Relaxed structures from a DFT study of atomic Cl adsorbed on bare TiN(100)

They can include metastable forms and reference structures, such as a clean host or a free molecule. Learned potentials proposed many of the starting structures, and made any amorphous part.

A slab (ClN52Ti52), relaxed in rev-vdW-DF2 with the first 52 atoms held:
105
Lattice="10.7851 0 0 0 10.7851 0 0 0 23.0322" pbc="T T F"
N 0 0 5.007
Ti 2.074 0.415 5.007
N 4.148 0.829 5.007
Ti 6.222 1.245 5.007
N 8.297 1.659 5.007
Ti 10.37 2.074 5.007
N 1.659 2.489 5.007
Ti 3.733 2.904 5.007
N 5.807 3.319 5.007
Ti 7.881 3.733 5.007
N 9.955 4.148 5.007
Ti 1.245 4.563 5.007
N 3.319 4.978 5.007
Ti 5.393 5.393 5.007
N 7.466 5.807 5.007
Ti 9.54 6.222 5.007
N 0.829 6.637 5.007
Ti 2.904 7.052 5.007
N 4.978 7.466 5.007
Ti 7.052 7.881 5.007
N 9.126 8.297 5.007
Ti 0.415 8.711 5.007
N 2.489 9.126 5.007
Ti 4.563 9.54 5.007
N 6.637 9.955 5.007
Ti 8.711 10.37 5.007
Ti 0 0 7.122
N 2.074 0.415 7.122
Ti 4.148 0.829 7.122
N 6.222 1.245 7.122
Ti 8.297 1.659 7.122
N 10.37 2.074 7.122
Ti 1.659 2.489 7.122
N 3.733 2.904 7.122
Ti 5.807 3.319 7.122
N 7.881 3.733 7.122
Ti 9.955 4.148 7.122
N 1.245 4.563 7.122
Ti 3.319 4.978 7.122
N 5.393 5.393 7.122
Ti 7.466 5.807 7.122
N 9.54 6.222 7.122
Ti 0.829 6.637 7.122
N 2.904 7.052 7.122
Ti 4.978 7.466 7.122
N 7.052 7.881 7.122
Ti 9.126 8.297 7.122
N 0.415 8.711 7.122
Ti 2.489 9.126 7.122
N 4.563 9.54 7.122
Ti 6.637 9.955 7.122
N 8.711 10.37 7.122
Ti 2.074 0.419 9.229
Ti 6.221 1.244 9.232
Ti 10.37 2.076 9.232
Ti 3.729 2.927 9.231
Ti 7.876 3.733 9.23
Ti 1.268 4.568 9.231
Ti 5.369 5.388 9.231
Ti 9.546 6.223 9.23
Ti 2.907 7.029 9.231
Ti 7.053 7.88 9.232
Ti 0.416 8.711 9.232
Ti 4.563 9.536 9.23
Ti 8.71 10.37 9.232
N 0.001 0.001 9.252
N 4.147 0.833 9.253
N 8.295 1.66 9.252
N 1.659 2.491 9.255
N 5.805 3.319 9.256
N 9.959 4.149 9.253
N 3.319 4.978 9.281
N 7.462 5.806 9.253
N 0.831 6.637 9.255
N 4.977 7.465 9.256
N 9.127 8.295 9.252
N 2.49 9.122 9.253
N 6.637 9.954 9.252
Ti 0.002 0.001 11.246
Ti 4.148 0.825 11.241
Ti 8.295 1.661 11.246
Ti 9.951 4.149 11.241
Ti 7.47 5.807 11.241
Ti 9.128 8.294 11.246
Ti 2.488 9.131 11.241
Ti 6.635 9.954 11.246
Ti 1.661 2.495 11.25
Ti 5.803 3.321 11.25
Ti 0.835 6.634 11.25
Ti 4.974 7.462 11.25
N 2.074 0.416 11.392
N 6.221 1.242 11.392
N 10.368 2.075 11.392
N 3.737 2.889 11.352
N 7.881 3.733 11.392
N 1.229 4.559 11.352
N 5.407 5.396 11.352
N 9.542 6.221 11.392
N 2.901 7.066 11.352
N 7.053 7.88 11.392
N 0.415 8.713 11.392
N 4.562 9.539 11.392
N 8.711 10.37 11.394
Ti 3.32 4.977 11.467
Cl 3.32 4.976 13.824

A slab (ClN52Ti52), relaxed in vdW-DF2 with the first 52 atoms held:
105
Lattice="11.0371 0 0 0 11.0371 0 0 0 23.5704" pbc="T T F"
N 0 0 5.124
Ti 2.122 0.424 5.124
N 4.245 0.849 5.124
Ti 6.367 1.274 5.124
N 8.491 1.698 5.124
Ti 10.613 2.122 5.124
N 1.698 2.547 5.124
Ti 3.821 2.972 5.124
N 5.943 3.396 5.124
Ti 8.065 3.821 5.124
N 10.188 4.245 5.124
Ti 1.274 4.67 5.124
N 3.396 5.094 5.124
Ti 5.519 5.519 5.124
N 7.641 5.943 5.124
Ti 9.763 6.367 5.124
N 0.849 6.792 5.124
Ti 2.972 7.217 5.124
N 5.094 7.641 5.124
Ti 7.217 8.065 5.124
N 9.339 8.491 5.124
Ti 0.424 8.915 5.124
N 2.547 9.339 5.124
Ti 4.67 9.763 5.124
N 6.792 10.188 5.124
Ti 8.915 10.613 5.124
Ti 0 0 7.288
N 2.122 0.424 7.288
Ti 4.245 0.849 7.288
N 6.367 1.274 7.288
Ti 8.491 1.698 7.288
N 10.613 2.122 7.288
Ti 1.698 2.547 7.288
N 3.821 2.972 7.288
Ti 5.943 3.396 7.288
N 8.065 3.821 7.288
Ti 10.188 4.245 7.288
N 1.274 4.67 7.288
Ti 3.396 5.094 7.288
N 5.519 5.519 7.288
Ti 7.641 5.943 7.288
N 9.763 6.367 7.288
Ti 0.849 6.792 7.288
N 2.972 7.217 7.288
Ti 5.094 7.641 7.288
N 7.217 8.065 7.288
Ti 9.339 8.491 7.288
N 0.424 8.915 7.288
Ti 2.547 9.339 7.288
N 4.67 9.763 7.288
Ti 6.792 10.188 7.288
N 8.915 10.613 7.288
Ti 2.123 0.431 9.446
Ti 8.058 3.821 9.447
Ti 9.771 6.368 9.447
Ti 4.669 9.756 9.447
N 0.001 0.001 9.479
N 4.243 0.853 9.481
Ti 6.366 1.272 9.451
N 8.488 1.699 9.479
Ti 10.611 2.125 9.451
N 1.698 2.55 9.481
Ti 3.815 3.005 9.454
N 5.941 3.396 9.482
N 10.192 4.246 9.481
Ti 1.307 4.676 9.454
N 3.396 5.094 9.5
Ti 5.485 5.513 9.454
N 7.637 5.941 9.481
N 0.85 6.793 9.481
Ti 2.977 7.184 9.454
N 5.093 7.639 9.482
Ti 7.218 8.064 9.451
N 9.34 8.488 9.479
Ti 0.427 8.915 9.451
N 2.548 9.335 9.481
N 6.791 10.186 9.479
Ti 8.914 10.613 9.451
Ti 0.002 0.002 11.516
Ti 4.246 0.842 11.511
Ti 8.487 1.7 11.516
Ti 1.701 2.554 11.519
Ti 5.938 3.4 11.519
Ti 10.181 4.244 11.511
Ti 7.647 5.944 11.511
Ti 0.856 6.788 11.519
Ti 5.09 7.636 11.519
Ti 9.342 8.487 11.516
Ti 2.545 9.346 11.511
Ti 6.79 10.185 11.516
N 2.123 0.424 11.647
N 6.367 1.271 11.647
N 10.61 2.123 11.647
N 3.824 2.959 11.61
N 8.066 3.821 11.647
N 1.26 4.666 11.61
N 5.531 5.522 11.61
N 9.763 6.367 11.647
N 2.968 7.229 11.61
N 7.219 8.065 11.647
N 0.425 8.917 11.647
N 4.669 9.763 11.647
N 8.915 10.613 11.648
Ti 3.397 5.093 11.785
Cl 3.397 5.092 14.168

A slab (ClN52Ti52), relaxed in RPBE with the first 52 atoms held:
105
Lattice="10.896 0 0 0 10.896 0 0 0 23.2691" pbc="T T F"
N 0 0 5.058
Ti 2.095 0.419 5.058
N 4.191 0.838 5.058
Ti 6.286 1.258 5.058
N 8.382 1.676 5.058
Ti 10.477 2.095 5.058
N 1.676 2.514 5.058
Ti 3.772 2.934 5.058
N 5.867 3.353 5.058
Ti 7.962 3.772 5.058
N 10.057 4.191 5.058
Ti 1.258 4.61 5.058
N 3.353 5.029 5.058
Ti 5.448 5.448 5.058
N 7.543 5.867 5.058
Ti 9.639 6.286 5.058
N 0.838 6.706 5.058
Ti 2.934 7.124 5.058
N 5.029 7.543 5.058
Ti 7.124 7.962 5.058
N 9.22 8.382 5.058
Ti 0.419 8.801 5.058
N 2.514 9.22 5.058
Ti 4.61 9.639 5.058
N 6.706 10.057 5.058
Ti 8.801 10.477 5.058
Ti 0 0 7.195
N 2.095 0.419 7.195
Ti 4.191 0.838 7.195
N 6.286 1.258 7.195
Ti 8.382 1.676 7.195
N 10.477 2.095 7.195
Ti 1.676 2.514 7.195
N 3.772 2.934 7.195
Ti 5.867 3.353 7.195
N 7.962 3.772 7.195
Ti 10.057 4.191 7.195
N 1.258 4.61 7.195
Ti 3.353 5.029 7.195
N 5.448 5.448 7.195
Ti 7.543 5.867 7.195
N 9.639 6.286 7.195
Ti 0.838 6.706 7.195
N 2.934 7.124 7.195
Ti 5.029 7.543 7.195
N 7.124 7.962 7.195
Ti 9.22 8.382 7.195
N 0.419 8.801 7.195
Ti 2.514 9.22 7.195
N 4.61 9.639 7.195
Ti 6.706 10.057 7.195
N 8.801 10.477 7.195
N 0.001 0.001 9.345
Ti 2.096 0.424 9.328
N 4.189 0.842 9.345
Ti 6.284 1.257 9.332
N 8.38 1.677 9.345
Ti 10.476 2.098 9.332
N 1.677 2.518 9.348
Ti 3.767 2.96 9.333
N 5.864 3.353 9.349
Ti 7.957 3.772 9.329
N 10.062 4.192 9.345
Ti 1.284 4.615 9.333
Ti 5.421 5.443 9.333
N 7.539 5.866 9.345
Ti 9.645 6.286 9.329
N 0.84 6.705 9.348
Ti 2.938 7.098 9.333
N 5.027 7.541 9.349
Ti 7.125 7.961 9.332
N 9.221 8.38 9.345
Ti 0.421 8.801 9.332
N 2.515 9.215 9.345
Ti 4.61 9.633 9.329
N 6.705 10.056 9.345
Ti 8.8 10.477 9.332
N 3.353 5.029 9.379
Ti 4.191 0.833 11.348
Ti 10.052 4.191 11.348
Ti 7.548 5.868 11.348
Ti 2.513 9.226 11.348
Ti 0.002 0.001 11.353
Ti 8.38 1.678 11.353
Ti 1.678 2.52 11.359
Ti 5.863 3.355 11.359
Ti 0.843 6.702 11.359
Ti 5.026 7.54 11.359
Ti 9.222 8.379 11.353
Ti 6.704 10.056 11.353
N 2.095 0.42 11.515
N 6.285 1.254 11.515
N 10.474 2.095 11.515
N 3.776 2.917 11.475
N 7.962 3.772 11.515
N 1.24 4.605 11.475
N 5.464 5.452 11.475
N 9.639 6.286 11.515
N 2.93 7.141 11.475
N 7.127 7.962 11.515
N 0.419 8.803 11.515
N 4.609 9.638 11.515
N 8.801 10.477 11.518
Ti 3.354 5.028 11.599
Cl 3.354 5.027 13.993
